Relaxed structures: amorphous Ti83Bi17 oxide

A learned potential made each cell by melting and quenching, and DFT then relaxed it at 0 K.

A cell of the glass, with its volume free (Bi6O67Ti29), relaxed in r2SCAN+rVV10:
102
Lattice="10.712 0 0 0 10.712 0 0 0 10.712" pbc="T T T"
O 3.873 6.93 0.041
Ti 8.265 10.496 0.163
Ti 9.726 5.228 0.251
O 8.256 8.677 0.275
O 9.612 1.183 0.404
Ti 1.891 4.038 0.371
O 10.277 6.966 0.36
Bi 1.793 7.746 0.371
Ti 0.724 0.767 0.586
O 7.788 3.563 0.908
O 5.159 4.114 1.235
Ti 6.739 5.152 1.201
O 5.659 9.165 1.15
O 1.756 5.767 1.38
Ti 3.85 10.368 1.399
O 4.504 1.564 1.458
Ti 5.013 7.497 1.478
O 2.038 10.54 1.631
O 10.303 4.121 1.703
O 8.504 5.974 1.7
O 7.488 0.351 1.802
Ti 9.309 7.931 1.838
O 10.385 9.466 1.772
O 3.412 8.445 2.061
O 2.654 3.65 2.172
Bi 8.988 2.283 2.29
O 0.367 1.282 2.5
O 6.056 6.207 2.531
Ti 4.379 2.975 2.564
Ti 6.503 9.845 2.787
O 7.797 8.465 3.073
Ti 2.038 5.235 3.193
O 10.227 7.172 3.186
Ti 0.586 10.31 3.193
O 4.703 10.479 3.226
Ti 9.607 5.351 3.277
O 5.339 8.213 3.524
O 5.98 3.378 3.647
O 3.056 6.62 3.842
O 8.614 3.873 3.873
O 0.495 4.991 4.091
Ti 3.513 8.547 4.132
O 1.978 9.464 4.129
O 3.925 1.938 4.163
Ti 6.748 7.285 4.317
O 9.878 10.233 4.343
O 6.863 0.186 4.356
O 8.175 6.08 4.475
O 3.017 4.331 4.602
Ti 7.008 4.372 4.711
Ti 5.025 0.614 5.034
O 5.624 5.786 5.071
Ti 8.544 0.348 5.24
O 1.269 2.062 5.17
O 9.258 1.947 5.574
Ti 2.902 2.68 5.627
O 4.469 9.687 5.556
Ti 3.917 5.607 5.651
O 6.668 8.11 5.888
O 3.563 7.512 5.96
Bi 9.832 7.291 6.329
O 4.425 3.834 6.431
O 7.06 3.805 6.432
O 6.318 1.21 6.521
O 3.836 1.319 6.502
Ti 0.084 2.347 6.552
O 8.565 10.261 6.814
O 0.856 6.109 6.887
Ti 5.188 8.569 7.045
O 0.911 8.903 7.02
O 1.759 3.419 7.253
O 8.323 6.007 7.276
Ti 5.534 2.745 7.388
O 0.303 0.868 7.509
Ti 2.253 7.771 7.466
O 9.823 3.712 7.555
O 3.294 5.733 7.612
Ti 8.214 4.261 7.934
O 3.46 9.088 7.986
O 6.206 9.669 7.997
Ti 7.347 0.436 8.111
O 5.383 7.052 8.145
Ti 1.564 4.994 8.203
O 9.591 8.186 8.28
Ti 10.462 9.937 8.269
O 7.328 2.406 8.489
Bi 2.958 0.485 8.584
O 4.642 1.907 8.8
O 5.673 4.37 8.893
O 1.732 7.017 9.058
Bi 7.655 7.392 9.082
O 8.927 10.64 9.084
Ti 4.563 5.769 9.247
O 8.41 5.238 9.667
O 3.02 4.518 9.798
O 0.781 10.182 9.783
O 0.499 4.629 9.858
O 6.772 0.342 9.987
O 3.791 10.359 10.36
Bi 5.991 2.412 10.486
O 1.626 2.187 10.692
O 6.161 6.395 10.704

A cell of the glass, with its volume free (Bi6O67Ti29), relaxed in r2SCAN+rVV10:
102
Lattice="10.7534 0 0 0 10.7534 0 0 0 10.7534" pbc="T T T"
O 4.651 2.172 0.174
O 10.431 4.988 0.191
O 0.044 1.604 0.403
O 9.662 7.694 0.542
Ti 8.475 4.439 0.585
O 3.722 4.49 0.569
Ti 4.214 0.434 0.679
O 5.875 10.287 0.82
O 6.703 3.657 0.853
O 2.278 0.569 1.137
Ti 7.885 7.792 1.263
Ti 7.356 0.392 1.411
Ti 0.485 7.815 1.37
O 1.906 6.411 1.517
Ti 3.818 6.529 1.499
Ti 5.099 3.711 1.715
O 7.982 5.979 1.668
O 5.42 5.677 1.754
O 8.329 9.591 1.937
O 9.16 3.631 2.004
O 0.415 9.572 1.982
O 1.153 3.707 2.199
O 8.959 1.185 2.267
Ti 10.496 2.43 2.468
O 3.998 10.467 2.475
O 6.303 1.33 2.73
O 4.163 7.825 2.771
O 4.045 2.628 2.899
O 6.79 7.793 2.863
Ti 2.155 10.449 2.948
O 0.11 6.91 3.02
Ti 1.42 5.356 3.114
Ti 6.704 5.835 3.191
Ti 9.654 10.258 3.187
O 0.472 0.73 3.417
O 3.242 5.167 3.355
O 5.857 4.148 3.576
Ti 4.735 0.906 3.808
Bi 7.87 2.654 4.014
Ti 5.374 8.355 4.041
O 2.043 9.052 4.149
O 2.774 0.856 4.232
O 10.204 2.878 4.205
O 8.085 5.393 4.351
O 9.802 8.903 4.379
Ti 4.021 3.799 4.502
O 5.465 10.137 4.535
O 8.594 0.384 4.603
O 5.856 6.594 4.79
O 0.972 5.571 4.877
Ti 0.007 7.244 4.968
O 5.003 2.109 5.309
O 2.436 3.234 5.312
Bi 1.036 1.583 5.442
O 7.353 8.435 5.539
Ti 7.738 6.626 5.724
O 4.168 8.093 5.69
Ti 2.483 8.917 5.94
O 4.245 4.949 6.022
Ti 8.345 9.938 5.955
O 7.487 2.513 6.135
O 9.488 6.748 6.162
O 1.176 7.763 6.25
O 2.199 10.667 6.527
Ti 4.887 6.678 6.716
Ti 6 1.619 6.86
O 9.89 9.834 6.918
O 7.146 0.074 7.095
Bi 2.219 4.799 7.089
O 6.805 5.947 7.144
O 4.685 0.469 7.653
O 3.394 6.502 7.804
Bi 8.523 3.614 7.854
O 9.602 1.745 8.087
O 10.571 4.595 8.055
O 2.773 8.862 8.075
O 5.567 7.822 8.152
Ti 3.043 10.658 8.25
O 6.08 2.722 8.353
O 8.097 8.447 8.499
Ti 9.79 8.967 8.505
O 3.353 3.541 8.645
O 0.145 7.549 8.691
Bi 6.259 9.775 9.035
Ti 6.76 6.606 9.083
O 1.698 0.713 9.207
Ti 10.36 5.864 9.307
O 5.662 5.25 9.44
Ti 2.497 7.472 9.388
Ti 4.887 3.551 9.534
O 8.426 5.733 9.49
O 1.663 5.781 9.57
Ti 9.413 1.392 9.84
O 10.103 10.256 9.807
O 3.928 10.263 9.944
O 8.704 3.136 10.012
O 7.786 0.673 10.375
O 3.819 7.311 10.579
O 6.79 7.792 10.61
Bi 1.686 3.83 10.718
O 1.527 8.701 10.658
Ti 1.046 10.643 10.678
